Relaxed point defects in AlC4Si4N (P3m1)

Each is one defect in a periodic cell, named by the atoms that it adds and removes. Nearby atoms may have rearranged, and its site needn't be the most stable one. Unless it was free, the lattice is the bulk crystal's, which may come from another functional.

One interstitial Cu atom (Al24C96CuN24Si96, charge +1), relaxed in r2SCAN:
241
Lattice="13.8678 -2.6689 0 4.6226 13.3443 0 6.1635 -5.3377 12.6014" pbc="T T T"
Al 9.245 -0.001 0.003
Al 12.309 0.001 0.004
Al 7.723 2.671 0.002
Al 10.788 2.672 0.003
Al 13.859 2.684 0.004
Al 9.251 5.341 0.003
Al 12.327 5.342 0.004
Al 15.407 5.341 0.004
Al 6.175 5.352 0.003
Al 4.623 8.006 0.004
Al 7.709 8.006 0.003
Al 10.79 8.003 0.004
Al 13.868 8.006 0.005
Al 16.946 8.002 0.005
Al 6.157 10.659 0.004
Al 9.254 10.659 0.003
Al 12.329 10.67 0.003
Al 15.403 10.673 0.005
Cu 3.081 1.78 1.442
C 10.776 -2.67 1.971
C 13.83 -2.691 1.968
C 3.082 -0.067 1.999
C 6.198 -0.02 1.967
C 9.249 0 1.97
C 12.316 0.002 1.971
C 15.349 0.031 2
C 4.681 2.701 1.998
C 7.716 2.671 1.97
C 10.787 2.671 1.969
C 13.861 2.677 1.971
C 16.949 2.708 1.968
C 6.172 5.346 1.97
C 9.249 5.34 1.969
C 12.326 5.34 1.97
C 15.404 5.342 1.97
C 4.624 8.009 1.971
C 7.708 8.006 1.969
C 10.789 8.004 1.97
C 13.868 8.006 1.97
C 16.944 7.998 1.972
C 6.16 10.665 1.972
C 9.249 10.664 1.971
C 12.328 10.669 1.97
Si 6.172 -1.802 2.575
Si 9.24 -1.781 2.572
Si 12.301 -1.777 2.575
Si 7.726 0.894 2.576
Si 10.78 0.895 2.574
Si 13.829 0.912 2.581
Si 6.202 3.581 2.581
Si 9.254 3.565 2.574
Si 12.321 3.567 2.574
Si 15.393 3.577 2.577
Si 4.638 6.243 2.577
Si 7.714 6.232 2.574
Si 10.789 6.228 2.573
Si 13.865 6.231 2.572
Si 16.947 6.223 2.573
Si 6.166 8.888 2.574
Si 9.251 8.886 2.574
Si 12.33 8.891 2.571
Si 15.405 8.894 2.571
Si 18.48 8.872 2.576
Si 7.705 11.521 2.581
Si 15.299 -1.841 2.656
Si 4.729 0.827 2.656
Si 3.081 3.681 2.657
C 3.082 -1.787 4.487
C 6.163 -1.784 4.483
C 9.242 -1.778 4.481
C 12.321 -1.778 4.483
C 15.397 -1.786 4.517
C 4.633 0.883 4.517
C 7.707 0.892 4.484
C 10.783 0.893 4.483
C 13.862 0.893 4.487
C 16.949 0.901 4.518
C 6.169 3.562 4.487
C 9.248 3.562 4.483
C 12.325 3.563 4.483
C 15.405 3.561 4.484
C 18.494 3.56 4.485
C 7.708 6.228 4.483
C 10.788 6.228 4.482
C 13.868 6.228 4.481
C 16.949 6.224 4.482
C 6.165 8.892 4.483
C 9.247 8.893 4.483
C 12.328 8.895 4.481
C 15.408 8.896 4.481
C 18.489 8.89 4.484
Si 12.324 -3.56 5.088
Si 15.406 -3.578 5.106
Si 4.625 -0.908 5.106
Si 7.704 -0.89 5.089
Si 10.78 -0.886 5.09
Si 13.85 -0.883 5.106
Si 16.949 -0.89 5.103
Si 6.179 1.787 5.107
Si 9.247 1.786 5.093
Si 12.319 1.787 5.095
Si 15.394 1.791 5.108
Si 18.505 1.789 5.108
Si 16.95 4.448 5.091
Si 7.713 4.453 5.096
Si 10.786 4.452 5.093
Si 13.864 4.453 5.093
Si 6.17 7.116 5.095
Si 9.249 7.115 5.092
Si 12.328 7.117 5.089
Si 15.409 7.116 5.087
Si 18.491 7.109 5.091
Si 7.706 9.774 5.095
Si 10.788 9.78 5.091
Si 13.868 9.786 5.086
C 9.245 -3.558 6.997
C 12.327 -3.559 6.996
C 15.409 -3.564 7.004
C 4.622 -0.894 7.004
C 7.703 -0.888 6.996
C 10.784 -0.887 6.997
C 13.863 -0.887 7.004
C 16.949 -0.89 7.001
C 6.167 1.782 7.004
C 9.245 1.783 6.999
C 12.325 1.783 7
C 15.405 1.782 7.006
C 18.494 1.781 7.006
C 7.706 4.449 7.003
C 10.785 4.449 7
C 13.867 4.449 7
C 16.95 4.447 6.998
C 20.033 4.447 7.002
C 9.245 7.116 6.999
C 12.327 7.117 6.998
C 15.41 7.116 6.996
C 18.491 7.113 6.997
C 21.571 7.113 7.001
C 10.785 9.784 6.998
Si 15.408 -5.344 7.609
Si 4.621 -2.675 7.606
Si 7.703 -2.668 7.598
Si 10.787 -2.667 7.597
Si 13.868 -2.671 7.603
Si 16.949 -2.672 7.608
Si 6.164 0.002 7.604
Si 9.243 0.005 7.6
Si 12.323 0.005 7.606
Si 15.406 0.002 7.609
Si 18.493 0.002 7.609
Si 7.707 2.672 7.611
Si 10.784 2.672 7.607
Si 13.864 2.673 7.609
Si 16.95 2.67 7.608
Si 20.035 2.67 7.612
Si 9.247 5.339 7.608
Si 12.325 5.338 7.603
Si 15.411 5.337 7.601
Si 18.491 5.335 7.606
Si 7.706 8.003 7.608
Si 10.785 8.004 7.601
Si 13.868 8.005 7.597
Si 16.952 8.004 7.598
C 12.331 -5.34 9.507
C 15.407 -5.339 9.518
C 18.486 -5.339 9.514
C 7.7 -2.667 9.512
C 10.79 -2.666 9.512
C 13.873 -2.669 9.511
C 16.951 -2.668 9.515
C 6.162 0.004 9.512
C 9.245 0.004 9.509
C 12.328 0.005 9.513
C 15.411 0.001 9.516
C 18.491 0.001 9.516
C 7.706 2.669 9.519
C 10.786 2.668 9.518
C 13.868 2.671 9.517
C 16.952 2.669 9.516
C 20.034 2.67 9.519
C 9.246 5.337 9.519
C 12.325 5.334 9.513
C 15.412 5.334 9.511
C 18.491 5.337 9.517
C 21.572 5.337 9.519
C 10.783 8.004 9.51
C 13.868 8.002 9.512
Si 7.698 -4.452 10.099
Si 10.793 -4.451 10.098
Si 13.869 -4.448 10.117
Si 16.947 -4.448 10.119
Si 6.152 -1.772 10.103
Si 9.245 -1.772 10.099
Si 12.339 -1.772 10.102
Si 15.413 -1.777 10.119
Si 18.49 -1.776 10.119
Si 7.704 0.891 10.118
Si 10.787 0.891 10.118
Si 13.871 0.893 10.119
Si 16.952 0.891 10.121
Si 20.033 0.891 10.121
Si 9.246 3.558 10.122
Si 12.327 3.556 10.12
Si 15.412 3.556 10.119
Si 18.492 3.558 10.121
Si 21.574 3.558 10.123
Si 10.786 6.225 10.118
Si 13.869 6.214 10.102
Si 16.951 6.226 10.116
Si 20.031 6.226 10.121
Si 23.112 6.226 10.119
N 18.486 -7.116 11.897
N 7.686 -4.459 11.876
N 10.803 -4.458 11.874
N 13.869 -4.446 11.894
N 16.944 -4.445 11.894
N 20.001 -4.431 11.881
N 9.245 -1.761 11.875
N 12.357 -1.762 11.88
N 15.415 -1.776 11.893
N 18.488 -1.774 11.893
N 21.57 -1.778 11.896
N 10.789 0.889 11.896
N 13.874 0.893 11.893
N 16.952 0.89 11.894
N 20.032 0.89 11.896
N 9.246 3.556 11.898
N 12.327 3.552 11.895
N 15.413 3.553 11.894
N 18.492 3.557 11.895
N 21.574 3.558 11.898
N 10.786 6.222 11.897
N 13.869 6.193 11.881
N 16.95 6.224 11.894
N 20.03 6.228 11.896
Al 9.246 -5.396 12.529
Al 7.653 -2.641 12.529
Al 10.837 -2.641 12.528
Al 12.338 -5.345 12.597
Al 9.245 0.012 12.599
Al 24.642 5.329 12.599
